Relaxed surfaces of Sn4H2CO4I6 (P21/m)

Miller indices refer to the conventional cell with roughly a = 4.5 Å, b = 10.0 Å, c = 18.4 Å, beta = 91.0°. A slab's termination, or an adsorbate's site, needn't be the most stable one. Unless it was free, the lattice is the bulk crystal's, which may come from another functional.

A (001) slab (4 C, 8 H, 24 I, 16 O and 16 Sn atoms), relaxed in r2SCAN+rVV10 with the first 36 atoms held:
68
Lattice="4.4977 0 0 0 10.1303 0 0 0 54.2746" pbc="T T F"
Sn 1.496 2.533 17.756
Sn 3.002 7.598 17.966
I 1.145 5.666 19.564
I 1.145 9.529 19.564
I 3.475 2.533 19.883
Sn 2.929 5.411 22.267
Sn 2.929 9.785 22.267
O 3.737 7.598 22.528
C 0.52 7.598 22.816
I 1.068 2.533 22.957
O 1.086 6.467 22.975
O 1.086 8.729 22.975
I 3.295 0.187 25.415
I 3.295 4.878 25.415
H 1.323 6.828 25.693
H 1.323 8.367 25.693
Sn 1.385 2.533 25.927
O 1.084 7.598 26.232
O 3.169 2.533 28.042
Sn 2.868 7.598 28.348
H 2.929 1.763 28.582
H 2.929 3.302 28.582
I 0.958 5.252 28.859
I 0.958 9.943 28.859
O 3.167 1.402 31.299
O 3.167 3.664 31.299
I 3.185 7.598 31.318
C 3.732 2.533 31.459
O 0.515 2.533 31.747
Sn 1.323 0.346 32.008
Sn 1.323 4.72 32.008
I 0.777 7.598 34.391
I 3.107 0.601 34.71
I 3.107 4.464 34.71
Sn 1.251 2.533 36.308
Sn 2.757 7.598 36.519
H 1.357 6.834 7.449
O 0.77 7.598 7.417
H 1.357 8.361 7.449
Sn 3.786 7.598 9.958
I 1.233 5.247 10.212
I 1.233 9.949 10.212
O 3.398 1.4 12.768
O 3.398 3.665 12.768
I 3.477 7.598 12.83
C 3.957 2.533 12.903
O 0.751 2.533 13.166
Sn 1.541 0.368 13.409
Sn 1.541 4.697 13.409
I 1.033 7.598 15.843
I 3.331 0.599 16.141
I 3.331 4.466 16.141
I 0.921 5.664 38.133
I 0.921 9.531 38.133
I 3.219 2.533 38.432
Sn 2.712 5.434 40.865
Sn 2.712 9.762 40.865
O 3.501 7.598 41.109
I 0.775 2.533 41.444
C 0.295 7.598 41.371
O 0.855 6.465 41.506
O 0.855 8.731 41.506
I 3.019 0.182 44.063
I 3.019 4.884 44.063
Sn 0.466 2.533 44.316
H 2.895 1.769 46.825
H 2.895 3.296 46.825
O 3.482 2.533 46.858
